Relaxed structures from a DFT study of HCHO adsorbed on Si-terminated IrSi(011) (axes b < a < c)

They can include metastable forms and reference structures, such as a clean host or a free molecule. Learned potentials proposed many of the starting structures, and made any amorphous part.

A slab (CH2Ir48OSi48), relaxed in rev-vdW-DF2 with the first 48 atoms held:
100
Lattice="13.176 0 0 -5.5698 11.9409 0 0 0 22.5" pbc="T T F"
Si 6.923 2.416 6
Si -0.296 2.818 6
Si 2.237 5.401 6
Si 8.194 5.803 6
Si -2.449 8.386 6
Si 3.507 8.788 6
Si 6.04 11.371 6
Si -1.179 11.774 6
Ir 0.398 0.6 6.788
Ir 4.62 2.107 6.788
Ir 8.888 3.585 6.788
Ir -0.066 5.092 6.788
Ir 4.201 6.571 6.788
Ir 8.423 8.078 6.788
Ir -0.485 9.556 6.788
Ir 3.737 11.063 6.788
Ir 6.696 0.194 7.05
Ir 10.963 1.672 7.05
Ir 2.009 3.179 7.05
Ir 6.277 4.657 7.05
Ir -2.677 6.164 7.05
Ir 1.59 7.643 7.05
Ir 5.812 9.15 7.05
Ir -3.096 10.628 7.05
Si 2.703 0.961 7.837
Si 8.66 1.364 7.837
Si 11.193 3.947 7.837
Si 3.973 4.349 7.837
Si 6.506 6.932 7.837
Si -0.713 7.334 7.837
Si 1.82 9.917 7.837
Si 7.777 10.319 7.837
Si 12.434 0.724 8.916
Si 5.215 1.126 8.916
Si 7.747 3.709 8.916
Si 0.528 4.111 8.916
Si 3.061 6.694 8.916
Si 9.018 7.096 8.916
Si -1.625 9.68 8.916
Si 4.331 10.082 8.916
Ir 10.131 0.415 9.704
Ir 1.222 1.894 9.704
Ir 5.444 3.401 9.704
Ir 9.712 4.879 9.704
Ir 0.758 6.386 9.704
Ir 5.025 7.864 9.704
Ir -3.929 9.371 9.704
Ir 0.339 10.849 9.704
Ir 7.524 1.502 9.913
Ir -1.375 2.975 9.909
Ir 2.832 4.48 9.904
Ir 7.112 5.956 9.906
Ir -1.851 7.472 9.909
Ir 2.433 8.946 9.903
Ir -2.257 11.929 9.906
Ir 6.64 10.455 9.963
Si 9.508 2.651 10.741
Si -1.173 5.253 10.741
Si 4.822 5.637 10.729
Si 7.301 8.24 10.741
Si 0.135 8.624 10.73
Si 2.632 11.225 10.739
Si -4.535 11.609 10.729
Si 3.515 2.268 10.75
Si 0.114 2.143 11.883
Si 6.142 2.496 11.887
Si 8.597 5.124 11.874
Si 1.452 5.473 11.875
Si 3.966 8.09 11.898
Si -3.227 8.466 11.873
Si -0.765 11.105 11.881
Si 5.261 11.45 11.877
Ir 6.852 0.286 12.594
Ir 10.985 1.851 12.586
Ir 2.166 3.265 12.593
Ir 6.289 4.834 12.574
Ir -2.523 6.258 12.573
Ir 1.622 7.822 12.554
Ir -3.064 10.802 12.581
Ir 5.91 9.254 12.744
Ir 4.206 1.35 12.815
Ir 8.382 2.884 12.802
Ir -0.483 4.335 12.809
Ir 3.685 5.853 12.754
Ir 7.984 7.309 12.769
Ir -0.988 8.849 12.794
Ir 3.311 10.309 12.799
Ir 7.505 11.826 12.772
Si 9.101 0.65 13.408
Si 1.864 1.049 13.408
Si 4.42 3.638 13.426
Si 10.357 4.047 13.409
Si -0.262 6.62 13.404
Si 8.248 9.578 13.391
Si 0.981 10.007 13.407
Si 5.689 6.958 13.594
C 5.463 8.959 14.846
O 5.484 7.551 15.144
H 4.456 9.355 15.069
H 6.205 9.481 15.467

A slab (CH2Ir48OSi48), relaxed in rev-vdW-DF2 with the first 48 atoms held:
100
Lattice="13.176 0 0 -5.5698 11.9409 0 0 0 22.5" pbc="T T F"
Si 6.923 2.416 6
Si -0.296 2.818 6
Si 2.237 5.401 6
Si 8.194 5.803 6
Si -2.449 8.386 6
Si 3.507 8.788 6
Si 6.04 11.371 6
Si -1.179 11.774 6
Ir 0.398 0.6 6.788
Ir 4.62 2.107 6.788
Ir 8.888 3.585 6.788
Ir -0.066 5.092 6.788
Ir 4.201 6.571 6.788
Ir 8.423 8.078 6.788
Ir -0.485 9.556 6.788
Ir 3.737 11.063 6.788
Ir 6.696 0.194 7.05
Ir 10.963 1.672 7.05
Ir 2.009 3.179 7.05
Ir 6.277 4.657 7.05
Ir -2.677 6.164 7.05
Ir 1.59 7.643 7.05
Ir 5.812 9.15 7.05
Ir -3.096 10.628 7.05
Si 2.703 0.961 7.837
Si 8.66 1.364 7.837
Si 11.193 3.947 7.837
Si 3.973 4.349 7.837
Si 6.506 6.932 7.837
Si -0.713 7.334 7.837
Si 1.82 9.917 7.837
Si 7.777 10.319 7.837
Si 12.434 0.724 8.916
Si 5.215 1.126 8.916
Si 7.747 3.709 8.916
Si 0.528 4.111 8.916
Si 3.061 6.694 8.916
Si 9.018 7.096 8.916
Si -1.625 9.68 8.916
Si 4.331 10.082 8.916
Ir 10.131 0.415 9.704
Ir 1.222 1.894 9.704
Ir 5.444 3.401 9.704
Ir 9.712 4.879 9.704
Ir 0.758 6.386 9.704
Ir 5.025 7.864 9.704
Ir -3.929 9.371 9.704
Ir 0.339 10.849 9.704
Ir 7.517 1.498 9.901
Ir -1.379 2.971 9.907
Ir 2.829 4.498 9.896
Ir 7.116 5.963 9.896
Ir -1.854 7.468 9.91
Ir 2.425 8.939 9.904
Ir 6.64 10.452 9.912
Ir 3.334 0.033 9.987
Si 3.504 2.318 10.717
Si 9.499 2.648 10.723
Si -1.18 5.253 10.734
Si 4.813 5.641 10.713
Si 7.311 8.237 10.745
Si 0.129 8.608 10.731
Si 2.643 11.215 10.726
Si -4.557 11.601 10.743
Si 0.085 2.108 11.876
Si 6.081 2.461 11.891
Si 8.585 5.103 11.872
Si 1.426 5.439 11.871
Si 3.908 8.091 11.882
Si -3.249 8.433 11.887
Si -0.798 11.005 11.871
Si 5.248 11.42 11.882
Ir 6.838 0.224 12.529
Ir 2.169 3.22 12.529
Ir 6.264 4.806 12.501
Ir 10.952 1.828 12.565
Ir -2.539 6.22 12.589
Ir 1.598 7.781 12.558
Ir 5.955 9.207 12.596
Ir -3.116 10.753 12.594
Ir 4.187 1.206 12.784
Ir 8.336 2.849 12.767
Ir -0.507 4.293 12.781
Ir 3.661 5.826 12.762
Ir 7.983 7.279 12.795
Ir -1.006 8.802 12.801
Ir 3.309 10.27 12.794
Ir 7.471 11.814 12.794
Si 9.077 0.62 13.388
Si 1.834 1.04 13.414
Si 10.319 4.008 13.408
Si -0.278 6.568 13.414
Si 5.645 6.969 13.407
Si 8.197 9.559 13.424
Si 0.98 9.96 13.408
Si 4.344 3.647 13.52
C 4.763 1.673 14.814
H 5.797 1.345 14.993
O 4.655 3.073 15.058
H 4.056 1.112 15.446

A slab (CH2Ir48OSi48), relaxed in rev-vdW-DF2 with the first 48 atoms held:
100
Lattice="13.176 0 0 -5.5698 11.9409 0 0 0 22.5" pbc="T T F"
Si 6.923 2.416 6
Si -0.296 2.818 6
Si 2.237 5.401 6
Si 8.194 5.803 6
Si -2.449 8.386 6
Si 3.507 8.788 6
Si 6.04 11.371 6
Si -1.179 11.774 6
Ir 0.398 0.6 6.788
Ir 4.62 2.107 6.788
Ir 8.888 3.585 6.788
Ir -0.066 5.092 6.788
Ir 4.201 6.571 6.788
Ir 8.423 8.078 6.788
Ir -0.485 9.556 6.788
Ir 3.737 11.063 6.788
Ir 6.696 0.194 7.05
Ir 10.963 1.672 7.05
Ir 2.009 3.179 7.05
Ir 6.277 4.657 7.05
Ir -2.677 6.164 7.05
Ir 1.59 7.643 7.05
Ir 5.812 9.15 7.05
Ir -3.096 10.628 7.05
Si 2.703 0.961 7.837
Si 8.66 1.364 7.837
Si 11.193 3.947 7.837
Si 3.973 4.349 7.837
Si 6.506 6.932 7.837
Si -0.713 7.334 7.837
Si 1.82 9.917 7.837
Si 7.777 10.319 7.837
Si 12.434 0.724 8.916
Si 5.215 1.126 8.916
Si 7.747 3.709 8.916
Si 0.528 4.111 8.916
Si 3.061 6.694 8.916
Si 9.018 7.096 8.916
Si -1.625 9.68 8.916
Si 4.331 10.082 8.916
Ir 10.131 0.415 9.704
Ir 1.222 1.894 9.704
Ir 5.444 3.401 9.704
Ir 9.712 4.879 9.704
Ir 0.758 6.386 9.704
Ir 5.025 7.864 9.704
Ir -3.929 9.371 9.704
Ir 0.339 10.849 9.704
Ir 7.521 1.502 9.907
Ir -1.378 2.976 9.91
Ir 2.832 4.481 9.948
Ir 7.121 5.959 9.902
Ir -1.851 7.47 9.91
Ir 2.427 8.943 9.907
Ir 6.637 10.455 9.912
Ir -2.264 11.921 9.896
Si 3.525 2.263 10.736
Si 9.498 2.652 10.737
Si -1.179 5.255 10.742
Si 4.854 5.625 10.695
Si 7.311 8.241 10.744
Si 0.13 8.62 10.74
Si 2.632 11.225 10.734
Si -4.561 11.605 10.725
Si 0.098 2.142 11.878
Si 6.116 2.507 11.898
Si 8.59 5.119 11.882
Si 1.429 5.474 11.862
Si 3.912 8.124 11.877
Si -3.239 8.439 11.878
Si -0.779 11.083 11.874
Si 5.253 11.443 11.883
Ir 6.839 0.281 12.563
Ir 10.972 1.842 12.577
Ir 6.278 4.822 12.58
Ir -2.532 6.241 12.597
Ir 1.602 7.814 12.576
Ir 5.961 9.234 12.602
Ir -3.086 10.773 12.55
Ir 2.131 3.283 12.676
Ir 3.682 5.856 12.675
Ir 4.204 1.343 12.771
Ir 8.363 2.873 12.801
Ir -0.503 4.329 12.809
Ir 7.991 7.306 12.8
Ir -1.001 8.843 12.802
Ir 3.307 10.302 12.803
Ir 7.496 11.831 12.795
Si 1.895 1.012 13.348
Si 9.091 0.64 13.41
Si 10.337 4.029 13.421
Si -0.279 6.612 13.414
Si 5.64 6.995 13.405
Si 8.215 9.582 13.409
Si 0.975 10.008 13.409
Si 4.427 3.637 13.583
C 2.343 3.636 14.822
H 1.847 4.593 15.034
O 3.747 3.737 15.121
H 1.9 2.839 15.437
